Relaxed structures: BeAg2SnTe4

The Be and Ag atoms of BeAg2SnTe4 were arranged in different patterns on the sites that they share. All patterns used one cell of 16 atoms with 6 of these sites, and the atoms and the lattice relaxed.

BeAg2SnTe4 (Fmm2), relaxed in r2SCAN (VASP):
{"group": "Fmm2", "cell": {"a": 8.615, "b": 8.616, "c": 13.075}, "sites": [["Ag", "8b", 0.25, 0.25, 0.25], ["Be", "4a", 0, 0, 0.9999], ["Sn", "4a", 0, 0, 0.5001], ["Te", "8c", 0, 0.2262, 0.8818], ["Te", "8d", 0.226, 0, 0.1182]]}

BeAg2SnTe4 (Fmm2), relaxed in PBEsol (GPAW):
{"group": "Fmm2", "cell": {"a": 8.563, "b": 8.568, "c": 12.763}, "sites": [["Ag", "8b", 0.25, 0.25, 0.25], ["Be", "4a", 0, 0, 0], ["Sn", "4a", 0, 0, 0.5001], ["Te", "8c", 0, 0.2239, 0.8796], ["Te", "8d", 0.2238, 0, 0.1204]]}

BeAg2SnTe4 (C2), relaxed in r2SCAN (VASP):
{"group": "C2", "cell": {"a": 8.97, "b": 12.054, "c": 6.343, "beta": 135.0}, "sites": [["Ag", "2a", 0, 0, 0], ["Ag", "2b", 0, 0.25, 0.5], ["Be", "2b", 0, 0.75, 0.5], ["Sn", "2a", 0, 0.5, 0], ["Te", "4c", 0.2275, 0.8632, 0.4986], ["Te", "4c", 0.2289, 0.6368, 0.9563]]}

BeAg2SnTe4 (C2), relaxed in PBEsol (GPAW):
{"group": "C2", "cell": {"a": 8.823, "b": 12.003, "c": 6.239, "beta": 135.0}, "sites": [["Ag", "2a", 0, 0, 0], ["Ag", "2b", 0, 0.25, 0.5], ["Be", "2b", 0, 0.75, 0.5], ["Sn", "2a", 0, 0.5, 0], ["Te", "4c", 0.2259, 0.8625, 0.4922], ["Te", "4c", 0.2336, 0.6375, 0.9595]]}

BeAg2SnTe4 (Ama2), relaxed in PBEsol (GPAW):
{"group": "Ama2", "cell": {"a": 8.759, "b": 8.826, "c": 12.235}, "sites": [["Ag", "4a", 0, 0, 0.0069], ["Ag", "4b", 0.25, 0.2609, 0.7484], ["Be", "4a", 0, 0, 0.5008], ["Sn", "4b", 0.25, 0.2736, 0.2503], ["Te", "4b", 0.25, 0.0063, 0.3875], ["Te", "4b", 0.25, 0.0191, 0.8832], ["Te", "8c", 0.004, 0.2312, 0.6114]]}

BeAg2SnTe4 (P1), relaxed in PBEsol (GPAW):
16
Lattice="-3.0939 3.0799 6.2033 3.0679 -3.0473 6.1758 6.2014 6.1666 0.0031" pbc="T T T"
Ag 3.193 6.278 3.138
Te 1.664 1.469 4.406
Te 4.565 4.544 4.646
Sn 0.046 -0.034 6.089
Be 3.095 -2.991 6.164
Sn 6.118 0.056 6.243
Ag 2.961 3.02 6.21
Te 1.72 -1.637 7.652
Te -1.545 1.758 7.707
Te 4.605 1.685 7.867
Te 1.461 4.459 7.964
Ag 3.012 0.072 9.295
Be -0.08 3.041 9.258
Ag 3.16 6.205 9.265
Te 1.247 1.513 10.75
Te 4.82 4.808 10.955
